Relaxed surfaces of MoKPb12S14 (P1)

Miller indices refer to the conventional cell with roughly a = 9.3 Å, b = 9.3 Å, c = 9.3 Å, alpha = 73.0°, beta = 73.0°, gamma = 73.0°. A slab's termination, or an adsorbate's site, needn't be the most stable one. Unless it was free, the lattice is the bulk crystal's, which may come from another functional.

A (101) slab (2 K, 2 Mo, 24 Pb and 28 S atoms, net moment 6 μB), relaxed in r2SCAN+rVV10 with the first 30 atoms held:
56
Lattice="9.32 0 0 -0.0943 11.1225 0 0 0 31.3748" pbc="T T F"
S 3.734 4.81 12.203
S 7.889 10.437 12.296
Mo 5.555 0.005 12.714
Pb 0.866 5.537 12.766
S 3.118 0.795 13.101
S 7.403 6.162 13.215
Pb 9.179 1.492 13.717
Pb 4.568 7.155 13.763
S 6.44 2.079 13.955
S 1.864 7.918 14.228
Pb 3.665 3.173 14.74
K 8.232 8.645 14.832
S 5.403 9.869 14.966
S 0.919 3.912 15.212
Pb 2.684 10.3 15.705
Pb 7.384 4.716 15.793
S 9.225 0.114 16.221
S 4.638 5.552 16.242
Pb 6.467 0.756 16.635
Pb 1.756 6.27 16.78
S 3.641 1.659 17.236
S 8.297 6.788 17.433
Pb 5.528 7.89 17.747
Pb 0.872 2.348 17.764
S 2.786 8.736 18.14
S 7.388 3.48 18.455
Pb 9.219 9.531 18.679
Pb 4.623 3.941 18.783
S 6.471 10.365 19.163
S 1.399 4.868 19.256
Pb 0.699 8.857 8.095
S 7.477 9.557 8.422
Pb 4.491 10.321 9.073
S 1.743 11.059 9.31
Pb 8.303 0.762 9.88
S 0.738 7.369 10.328
S 5.529 1.235 10.518
Pb 7.41 8.054 10.771
Pb 2.706 2.448 10.896
S 0.041 3.118 11.36
S 4.537 9.119 11.488
Pb 6.46 3.946 11.83
Pb 1.74 9.516 11.836
Pb 3.643 0.029 19.537
Mo 8.278 5.559 19.671
S 0.924 0.63 20.059
S 5.846 6.273 20.079
Pb 7.395 1.561 20.548
Pb 2.485 6.934 20.731
S 9.135 7.586 20.892
S 4.753 2.496 21.215
K 1.726 2.971 21.934
S 8.207 4.288 21.861
Pb 5.526 4.808 22.368
S 2.425 5.706 23.142
Pb 9.232 6.353 23.308
